Relaxed point defects in GeTi3Al6 (Cmmm)

Each is one defect in a periodic cell, named by the atoms that it adds and removes. Nearby atoms may have rearranged, and its site needn't be the most stable one. Unless it was free, the lattice is the bulk crystal's, which may come from another functional.

One Ti vacancy (Al54Ge9Ti26), relaxed in PBEsol:
89
Lattice="11.2991 0 0 0 0 -11.466 -5.6495 10.8854 0" pbc="T T T"
Al -1.776 4.464 -9.681
Al 1.776 4.464 -9.681
Ti 5.65 0.008 -9.56
Al 3.763 2.262 -9.551
Al 7.536 2.262 -9.551
Al 5.65 4.472 -9.553
Al 3.764 6.433 -9.565
Al 7.535 6.433 -9.565
Al 0 6.501 -9.587
Al -1.908 8.672 -9.569
Al 1.908 8.672 -9.569
Ti 1.879 0.027 -9.546
Ti 9.42 0.027 -9.546
Al 0 2.242 -9.535
Al 5.65 8.662 -9.538
Ti 3.742 4.342 -7.665
Ti 7.557 4.342 -7.665
Ti -1.863 6.537 -7.68
Ti 1.863 6.537 -7.68
Al 0 8.668 -7.668
Ge 0 0.02 -7.637
Ge 3.766 0.008 -7.645
Ge 7.533 0.008 -7.645
Al 1.885 2.237 -7.636
Al 5.65 2.238 -7.645
Al 9.414 2.237 -7.636
Ti 0 4.337 -7.625
Ti 5.65 6.555 -7.645
Al -3.76 8.662 -7.635
Al 3.76 8.662 -7.635
Al 0 2.242 -5.733
Al 3.77 2.247 -5.733
Al 7.529 2.247 -5.733
Al -1.883 4.456 -5.733
Al 1.883 4.456 -5.733
Al 5.65 4.47 -5.733
Al 0 6.415 -5.733
Al 3.75 6.421 -5.733
Al 7.549 6.421 -5.733
Al -1.868 8.642 -5.733
Al 1.868 8.642 -5.733
Al 5.65 8.647 -5.733
Ti -3.762 10.877 -5.733
Ti 0 10.882 -5.733
Ti 3.762 10.877 -5.733
Ge 0 0.02 -3.829
Ge 3.766 0.008 -3.821
Ge 7.533 0.008 -3.821
Al 1.885 2.237 -3.83
Al 5.65 2.238 -3.821
Al 9.414 2.237 -3.83
Ti 0 4.337 -3.841
Ti 3.742 4.342 -3.801
Ti 7.557 4.342 -3.801
Ti -1.863 6.537 -3.786
Ti 1.863 6.537 -3.786
Ti 5.65 6.555 -3.821
Al -3.76 8.662 -3.831
Al 0 8.668 -3.798
Al 3.76 8.662 -3.831
Ti 1.879 0.027 -1.92
Ti 5.65 0.008 -1.906
Ti 9.42 0.027 -1.92
Al 0 2.242 -1.931
Al 3.763 2.262 -1.915
Al 7.536 2.262 -1.915
Al 5.65 4.472 -1.913
Al 3.764 6.433 -1.901
Al 7.535 6.433 -1.901
Al 0 6.501 -1.879
Al -1.908 8.672 -1.897
Al 1.908 8.672 -1.897
Al 5.65 8.662 -1.928
Al -1.776 4.464 -1.785
Al 1.776 4.464 -1.785
Ge 0 0.05 0
Ge 3.757 0.043 0
Ge 7.542 0.043 0
Al 1.901 2.219 0
Al 5.65 2.234 0
Al 9.398 2.219 0
Ti 3.776 4.344 0
Ti 7.523 4.344 0
Ti -1.921 6.613 0
Ti 1.921 6.613 0
Ti 5.65 6.583 0
Al -3.785 8.704 0
Al 0 8.685 0
Al 3.785 8.704 0

One Al vacancy (Al53Ge9Ti27), relaxed in PBEsol:
89
Lattice="11.2991 0 0 0 0 -11.466 -5.6495 10.8854 0" pbc="T T T"
Ti 3.752 4.329 -11.456
Ti 7.547 4.329 -11.456
Ti 5.65 6.543 -11.46
Al -3.773 8.669 -11.464
Al 3.773 8.669 -11.464
Ge 0 0.137 -11.419
Al 1.77 2.232 -11.323
Al 9.53 2.232 -11.323
Al 3.764 2.22 -9.555
Al 7.535 2.22 -9.555
Al -1.831 4.453 -9.555
Al 1.831 4.453 -9.555
Al 5.65 4.455 -9.555
Al 0 6.442 -9.555
Al 3.756 6.413 -9.555
Al 7.543 6.413 -9.555
Al -1.881 8.639 -9.555
Al 1.881 8.639 -9.555
Al 5.65 8.643 -9.555
Ti -3.736 10.841 -9.555
Ti 3.736 10.841 -9.555
Ti 0 10.88 -9.555
Al 1.77 2.232 -7.787
Al 9.53 2.232 -7.787
Ge 0 0.137 -7.691
Ti 3.752 4.329 -7.654
Ti 7.547 4.329 -7.654
Ti 5.65 6.543 -7.65
Ge 3.764 0.019 -7.635
Ge 7.535 0.019 -7.635
Al 5.65 2.22 -7.635
Ti 0 4.405 -7.608
Ti -1.878 6.558 -7.63
Ti 1.878 6.558 -7.63
Al -3.773 8.669 -7.646
Al 0 8.674 -7.634
Al 3.773 8.669 -7.646
Al 3.711 2.23 -5.773
Al 7.588 2.23 -5.773
Al 0 2.251 -5.76
Al 5.65 4.438 -5.744
Al -1.889 4.461 -5.726
Al 1.889 4.461 -5.726
Al 0 6.447 -5.716
Al 3.774 6.417 -5.733
Al 7.525 6.417 -5.733
Al 5.65 8.645 -5.741
Al -1.891 8.651 -5.731
Al 1.891 8.651 -5.731
Ti -3.778 10.871 -5.732
Ti 0 10.884 -5.728
Ti 3.778 10.871 -5.732
Ge 3.76 0.018 -3.822
Ge 7.539 0.018 -3.822
Al 1.868 2.212 -3.822
Al 5.65 2.214 -3.822
Al 9.431 2.212 -3.822
Ti 0 4.336 -3.822
Ti 3.774 4.32 -3.822
Ti 7.525 4.32 -3.822
Ti 5.65 6.534 -3.822
Ti -1.891 6.551 -3.822
Ti 1.891 6.551 -3.822
Al -3.773 8.655 -3.822
Al 0 8.67 -3.822
Al 3.773 8.655 -3.822
Ge 5.65 10.882 -3.822
Al 3.711 2.23 -1.871
Al 7.588 2.23 -1.871
Al 0 2.251 -1.884
Al 5.65 4.438 -1.9
Al -1.889 4.461 -1.918
Al 1.889 4.461 -1.918
Al 0 6.447 -1.928
Al 3.774 6.417 -1.911
Al 7.525 6.417 -1.911
Al 5.65 8.645 -1.903
Al -1.891 8.651 -1.913
Al 1.891 8.651 -1.913
Ti -3.778 10.871 -1.912
Ti 0 10.884 -1.916
Ti 3.778 10.871 -1.912
Ge 3.764 0.019 -0.009
Ge 7.535 0.019 -0.009
Al 5.65 2.22 -0.009
Ti 0 4.405 -0.036
Ti -1.878 6.558 -0.014
Ti 1.878 6.558 -0.014
Al 0 8.674 -0.01

One Ge vacancy (Al54Ge8Ti27), relaxed in PBEsol:
89
Lattice="11.2991 0 0 0 0 -11.466 -5.6495 10.8854 0" pbc="T T T"
Ti 5.65 0 -9.57
Al 0 2.167 -9.567
Al 3.771 2.25 -9.559
Al 7.528 2.25 -9.559
Al -1.88 4.439 -9.563
Al 1.88 4.439 -9.563
Al 5.65 4.469 -9.56
Al 0 6.417 -9.56
Al 3.77 6.446 -9.563
Al 7.53 6.446 -9.563
Al -1.878 8.635 -9.559
Al 1.878 8.635 -9.559
Al 5.65 8.718 -9.567
Ti 1.967 0 -9.467
Ti 9.332 0 -9.467
Ge 0 0 -7.69
Ge 3.785 0 -7.629
Ge 7.514 0 -7.629
Al 1.887 2.227 -7.639
Al 5.65 2.234 -7.643
Al 9.412 2.227 -7.639
Ti 0 4.332 -7.646
Ti 3.768 4.345 -7.648
Ti 7.531 4.345 -7.648
Ti -1.881 6.54 -7.648
Ti 1.881 6.54 -7.648
Ti 5.65 6.554 -7.646
Al -3.763 8.658 -7.639
Al 0 8.652 -7.643
Al 3.763 8.658 -7.639
Ti 1.873 0 -5.733
Ti 5.65 0 -5.733
Ti 9.426 0 -5.733
Al 0 2.24 -5.733
Al 3.77 2.249 -5.733
Al 7.529 2.249 -5.733
Al -1.885 4.45 -5.733
Al 1.885 4.45 -5.733
Al 5.65 4.464 -5.733
Al 0 6.421 -5.733
Al 3.765 6.435 -5.733
Al 7.534 6.435 -5.733
Al -1.879 8.636 -5.733
Al 1.879 8.636 -5.733
Al 5.65 8.645 -5.733
Ge 0 0 -3.777
Ge 3.785 0 -3.837
Ge 7.514 0 -3.837
Al 1.887 2.227 -3.827
Al 5.65 2.234 -3.823
Al 9.412 2.227 -3.827
Ti 0 4.332 -3.82
Ti 3.768 4.345 -3.818
Ti 7.531 4.345 -3.818
Ti -1.881 6.54 -3.818
Ti 1.881 6.54 -3.818
Ti 5.65 6.554 -3.82
Al -3.763 8.658 -3.827
Al 0 8.652 -3.823
Al 3.763 8.658 -3.827
Ti 1.967 0 -1.999
Ti 9.332 0 -1.999
Ti 5.65 0 -1.896
Al 0 2.167 -1.899
Al 3.771 2.25 -1.907
Al 7.528 2.25 -1.907
Al -1.88 4.439 -1.903
Al 1.88 4.439 -1.903
Al 5.65 4.469 -1.906
Al 0 6.417 -1.906
Al 3.77 6.446 -1.903
Al 7.53 6.446 -1.903
Al -1.878 8.635 -1.907
Al 1.878 8.635 -1.907
Al 5.65 8.718 -1.899
Ge 3.707 0 0
Ge 7.592 0 0
Al 1.866 2.144 0
Al 9.433 2.144 0
Al 5.65 2.226 0
Ti 0 4.294 0
Ti 3.767 4.339 0
Ti 7.532 4.339 0
Ti -1.882 6.546 0
Ti 1.882 6.546 0
Ti 5.65 6.592 0
Al -3.783 8.741 0
Al 0 8.659 0
Al 3.783 8.741 0
